Relaxed structures from a DFT study of chain-C6 adsorbed on Si-terminated C54-TiSi2(111)

They can include metastable forms and reference structures, such as a clean host or a free molecule. Learned potentials proposed many of the starting structures, and made any amorphous part.

A slab (C6Si48Ti24), relaxed in rev-vdW-DF2 with the first 30 atoms held:
78
Lattice="11.8869 0 0 -3.2621 11.4608 0 0 0 20" pbc="T T F"
Si 0.07 2.651 6
Si 6.014 2.651 6
Si 2.945 6.471 6
Si 8.889 6.471 6
Si -0.123 10.292 6
Si 5.82 10.292 6
Si 3.042 1.896 6.934
Si 8.986 1.896 6.934
Si -0.026 5.716 6.934
Si 5.917 5.716 6.934
Si 2.849 9.536 6.934
Si 8.792 9.536 6.934
Ti 5.072 0.384 7.256
Ti 11.016 0.384 7.256
Ti 2.004 4.204 7.256
Ti 7.947 4.204 7.256
Ti -1.065 8.024 7.256
Ti 4.879 8.024 7.256
Ti -0.968 3.448 8.19
Ti 4.975 3.448 8.19
Ti 1.907 7.269 8.19
Ti 7.85 7.269 8.19
Ti -1.162 11.089 8.19
Ti 4.782 11.089 8.19
Si 1.062 1.936 8.512
Si 7.005 1.936 8.512
Si 3.937 5.757 8.512
Si 9.88 5.757 8.512
Si 0.868 9.577 8.512
Si 6.812 9.577 8.512
Si 9.993 1.201 9.444
Si 0.904 5.032 9.439
Si -2.126 8.847 9.434
Si 3.939 1.222 9.452
Si 6.83 5.011 9.453
Si 3.851 8.86 9.491
Si 8.84 3.428 9.701
Si -0.166 7.276 9.703
Si 2.743 11.039 9.685
Si 8.68 11.082 9.713
Si 2.931 3.478 9.791
Si 5.797 7.277 9.787
Si 5.817 2.635 10.547
Si 0.016 2.73 10.525
Si 2.824 6.505 10.53
Si 8.745 6.473 10.518
Si -0.272 10.304 10.624
Si 5.758 10.322 10.661
Ti 7.967 1.211 10.972
Ti -1.106 4.984 11.134
Ti 1.791 8.812 11.06
Ti 7.791 8.771 11.087
Ti 1.993 1.162 11.23
Ti 4.865 4.979 11.178
Ti 4.907 0.447 11.745
Ti 10.92 0.389 11.904
Ti 7.762 4.214 11.924
Ti 1.78 4.316 11.883
Ti -1.235 8.046 11.873
Ti 4.703 8.233 11.976
Si 9.816 2.738 12.201
Si 0.72 6.572 12.241
Si -2.237 10.337 12.191
Si 6.609 6.6 12.293
C 8.083 2.389 12.865
Si 0.226 2.575 12.926
Si 3.088 6.429 12.891
Si 8.937 6.461 12.883
C 3.204 0.932 13.023
Si 3.333 2.8 13.013
Si 5.714 2.935 13.041
Si 5.403 11.002 13.024
Si 0.336 9.594 13.098
Si 2.946 9.839 13.111
C 7.594 1.116 13.257
C 6.173 1.159 13.546
C 0.722 11.372 13.627
C 2.163 11.451 13.807

A slab (C6Si48Ti24), relaxed in rev-vdW-DF2 with the first 30 atoms held:
78
Lattice="11.8869 0 0 -3.2621 11.4608 0 0 0 20" pbc="T T F"
Si 0.07 2.651 6
Si 6.014 2.651 6
Si 2.945 6.471 6
Si 8.889 6.471 6
Si -0.123 10.292 6
Si 5.82 10.292 6
Si 3.042 1.896 6.934
Si 8.986 1.896 6.934
Si -0.026 5.716 6.934
Si 5.917 5.716 6.934
Si 2.849 9.536 6.934
Si 8.792 9.536 6.934
Ti 5.072 0.384 7.256
Ti 11.016 0.384 7.256
Ti 2.004 4.204 7.256
Ti 7.947 4.204 7.256
Ti -1.065 8.024 7.256
Ti 4.879 8.024 7.256
Ti -0.968 3.448 8.19
Ti 4.975 3.448 8.19
Ti 1.907 7.269 8.19
Ti 7.85 7.269 8.19
Ti -1.162 11.089 8.19
Ti 4.782 11.089 8.19
Si 1.062 1.936 8.512
Si 7.005 1.936 8.512
Si 3.937 5.757 8.512
Si 9.88 5.757 8.512
Si 0.868 9.577 8.512
Si 6.812 9.577 8.512
Si 6.921 5.054 9.371
Si 3.765 8.851 9.444
Si 3.98 1.202 9.472
Si 9.967 1.186 9.459
Si 0.938 5.033 9.469
Si -2.162 8.849 9.454
Si 8.872 3.41 9.688
Si -0.181 7.277 9.729
Si 5.77 7.288 9.697
Si 2.92 3.467 9.756
Si 2.721 11.111 9.752
Si 8.691 11.103 9.751
Si -0.035 2.661 10.491
Si -0.267 10.324 10.535
Si 5.691 10.307 10.535
Si 5.927 2.653 10.611
Si 2.829 6.514 10.623
Si 8.722 6.506 10.664
Ti 4.931 5.012 10.923
Ti 7.968 1.148 11.073
Ti -1.112 4.92 11.108
Ti 7.745 8.864 11.111
Ti 1.972 1.176 11.165
Ti 1.795 8.803 11.164
Ti 7.74 4.254 11.745
Ti 10.876 0.469 11.909
Ti 4.672 7.943 11.914
Ti -1.302 8.024 11.939
Ti 5.071 0.515 11.987
Ti 2.107 4.437 12.024
Si 3.876 2.701 12.153
Si 0.665 6.526 12.154
Si 3.661 10.34 12.241
Si 6.798 6.706 12.344
Si -2.326 10.383 12.293
Si 9.597 2.643 12.637
C 3.823 5.824 12.597
Si 0.119 2.835 12.817
Si 5.965 10.218 12.891
Si 0.023 10.279 12.871
C 4.322 4.512 12.955
Si 9.344 5.962 13.106
Si 6.505 2.456 13.335
C 5.716 4.251 13.273
Si 2.623 7.089 13.355
C 6.743 5.25 13.53
C 8.205 3.281 13.724
C 8.059 4.716 13.832

A slab (C6Si48Ti24), relaxed in rev-vdW-DF2 with the first 30 atoms held:
78
Lattice="11.8869 0 0 -3.2621 11.4608 0 0 0 20" pbc="T T F"
Si 0.07 2.651 6
Si 6.014 2.651 6
Si 2.945 6.471 6
Si 8.889 6.471 6
Si -0.123 10.292 6
Si 5.82 10.292 6
Si 3.042 1.896 6.934
Si 8.986 1.896 6.934
Si -0.026 5.716 6.934
Si 5.917 5.716 6.934
Si 2.849 9.536 6.934
Si 8.792 9.536 6.934
Ti 5.072 0.384 7.256
Ti 11.016 0.384 7.256
Ti 2.004 4.204 7.256
Ti 7.947 4.204 7.256
Ti -1.065 8.024 7.256
Ti 4.879 8.024 7.256
Ti -0.968 3.448 8.19
Ti 4.975 3.448 8.19
Ti 1.907 7.269 8.19
Ti 7.85 7.269 8.19
Ti -1.162 11.089 8.19
Ti 4.782 11.089 8.19
Si 1.062 1.936 8.512
Si 7.005 1.936 8.512
Si 3.937 5.757 8.512
Si 9.88 5.757 8.512
Si 0.868 9.577 8.512
Si 6.812 9.577 8.512
Si -2.12 8.857 9.418
Si 3.996 1.222 9.455
Si 9.923 1.194 9.464
Si 0.932 5.025 9.461
Si 6.888 5.021 9.465
Si 3.795 8.85 9.45
Si 8.867 3.437 9.724
Si 2.921 3.467 9.724
Si -0.142 7.277 9.703
Si 5.807 7.257 9.728
Si 2.737 11.09 9.727
Si 8.658 11.089 9.702
Si -0.063 2.692 10.529
Si 5.916 2.68 10.538
Si 8.81 6.515 10.511
Si 2.849 6.493 10.641
Si 5.673 10.279 10.64
Si -0.266 10.396 10.596
Ti 1.958 1.219 11.086
Ti -1.082 4.976 11.115
Ti 1.736 8.835 11.051
Ti 7.823 8.815 11.062
Ti 7.936 1.15 11.162
Ti 4.904 4.98 11.17
Ti 4.954 0.429 11.862
Ti 10.92 0.395 11.899
Ti 1.94 4.24 11.928
Ti 7.847 4.255 11.896
Ti -1.165 8.1 11.874
Ti 4.7 8.055 11.867
Si 3.849 2.68 12.211
Si 9.793 2.694 12.241
Si 0.804 6.487 12.18
Si -2.185 10.4 12.262
Si 6.746 6.528 12.465
Si 3.519 10.36 12.535
Si 0.245 2.603 12.884
Si 6.171 2.603 12.896
Si 9.133 6.364 12.861
Si 6.325 10.048 13.013
C 0.583 8.353 13.064
Si 0.125 10.21 13.073
C 1.803 7.731 13.198
C 3.141 7.778 13.645
Si 4.141 6.179 13.67
C 5.685 7.273 13.785
C 3.944 8.974 13.77
C 5.36 8.664 13.876

A slab (C6Si48Ti24), relaxed in rev-vdW-DF2 with the first 30 atoms held:
78
Lattice="11.8869 0 0 -3.2621 11.4608 0 0 0 20" pbc="T T F"
Si 0.07 2.651 6
Si 6.014 2.651 6
Si 2.945 6.471 6
Si 8.889 6.471 6
Si -0.123 10.292 6
Si 5.82 10.292 6
Si 3.042 1.896 6.934
Si 8.986 1.896 6.934
Si -0.026 5.716 6.934
Si 5.917 5.716 6.934
Si 2.849 9.536 6.934
Si 8.792 9.536 6.934
Ti 5.072 0.384 7.256
Ti 11.016 0.384 7.256
Ti 2.004 4.204 7.256
Ti 7.947 4.204 7.256
Ti -1.065 8.024 7.256
Ti 4.879 8.024 7.256
Ti -0.968 3.448 8.19
Ti 4.975 3.448 8.19
Ti 1.907 7.269 8.19
Ti 7.85 7.269 8.19
Ti -1.162 11.089 8.19
Ti 4.782 11.089 8.19
Si 1.062 1.936 8.512
Si 7.005 1.936 8.512
Si 3.937 5.757 8.512
Si 9.88 5.757 8.512
Si 0.868 9.577 8.512
Si 6.812 9.577 8.512
Si 3.992 1.217 9.436
Si 0.914 5.021 9.435
Si -2.113 8.859 9.449
Si 3.811 8.875 9.402
Si 9.927 1.184 9.477
Si 6.903 5.028 9.49
Si 8.868 3.425 9.722
Si 2.914 3.455 9.721
Si 5.807 7.24 9.703
Si -0.145 7.271 9.709
Si 2.714 11.106 9.726
Si 8.685 11.092 9.74
Si -0.06 2.691 10.539
Si 5.886 2.696 10.535
Si 8.844 6.58 10.537
Si 2.8 6.431 10.6
Si 5.677 10.288 10.591
Si -0.231 10.374 10.667
Ti 1.834 8.798 11.008
Ti 1.974 1.208 11.052
Ti -1.118 4.967 11.066
Ti 7.803 8.858 11.11
Ti 7.917 1.153 11.179
Ti 4.942 5.053 11.29
Ti 4.617 8.02 11.777
Ti 10.93 0.343 11.937
Ti 4.872 0.454 11.867
Ti 1.821 4.254 11.897
Ti 7.892 4.252 11.897
Ti -1.105 8.089 11.923
Si 9.807 2.665 12.22
Si 0.696 6.436 12.185
Si 3.787 2.755 12.303
Si -2.079 10.407 12.28
Si 6.818 6.614 12.414
Si 3.465 10.485 12.534
Si 0.256 2.518 12.899
Si 6.114 2.681 12.891
Si 9.198 6.332 12.905
C 1.157 8.138 13.027
Si 6.039 10.102 13.022
Si 0.461 9.929 13.095
Si 3.062 5.992 13.248
C 4.89 6.209 13.155
C 2.591 7.917 13.3
C 5.583 7.338 13.647
C 3.616 8.922 13.576
C 5.036 8.655 13.819

A slab (C6Si48Ti24), relaxed in rev-vdW-DF2 with the first 30 atoms held:
78
Lattice="11.8869 0 0 -3.2621 11.4608 0 0 0 20" pbc="T T F"
Si 0.07 2.651 6
Si 6.014 2.651 6
Si 2.945 6.471 6
Si 8.889 6.471 6
Si -0.123 10.292 6
Si 5.82 10.292 6
Si 3.042 1.896 6.934
Si 8.986 1.896 6.934
Si -0.026 5.716 6.934
Si 5.917 5.716 6.934
Si 2.849 9.536 6.934
Si 8.792 9.536 6.934
Ti 5.072 0.384 7.256
Ti 11.016 0.384 7.256
Ti 2.004 4.204 7.256
Ti 7.947 4.204 7.256
Ti -1.065 8.024 7.256
Ti 4.879 8.024 7.256
Ti -0.968 3.448 8.19
Ti 4.975 3.448 8.19
Ti 1.907 7.269 8.19
Ti 7.85 7.269 8.19
Ti -1.162 11.089 8.19
Ti 4.782 11.089 8.19
Si 1.062 1.936 8.512
Si 7.005 1.936 8.512
Si 3.937 5.757 8.512
Si 9.88 5.757 8.512
Si 0.868 9.577 8.512
Si 6.812 9.577 8.512
Si 4.015 1.201 9.438
Si 9.952 1.211 9.445
Si 3.84 8.844 9.445
Si 0.902 4.999 9.468
Si 6.858 5.004 9.459
Si -2.086 8.845 9.486
Si 2.921 3.467 9.736
Si -0.139 7.25 9.701
Si 5.778 7.265 9.739
Si 8.709 11.046 9.664
Si 2.703 11.074 9.727
Si 8.878 3.434 9.755
Si 8.705 6.449 10.461
Si 2.815 6.473 10.536
Si 5.894 2.68 10.57
Si -0.262 10.328 10.626
Si 5.692 10.318 10.639
Si -0.115 2.673 10.689
Ti 2.024 1.275 11.049
Ti 1.821 8.77 11.017
Ti -1.143 5.045 11.106
Ti 4.836 4.968 11.097
Ti 7.775 8.77 11.124
Ti 7.972 1.186 11.197
Ti 10.9 0.256 11.797
Ti 4.881 0.412 11.932
Ti 1.834 4.168 11.94
Ti 7.835 4.296 11.913
Ti -1.113 8.137 11.914
Ti 4.748 8.125 11.945
Si 3.68 10.405 12.148
Si 0.796 6.481 12.192
Si 3.857 2.752 12.275
Si 6.586 6.518 12.257
Si 9.962 2.818 12.506
Si -1.41 10.929 12.752
C 9.136 1.06 12.884
Si 6.178 2.614 12.94
Si 3.135 6.351 12.893
Si 8.943 6.487 12.878
C 8.981 8.372 12.93
Si 0.592 9.747 13.029
Si 0.296 2.078 13.226
C 8.195 9.445 13.425
Si 6.317 9.728 13.408
C -3.032 10.721 13.627
C 9.902 0.181 13.692
C 11.341 0.422 13.892
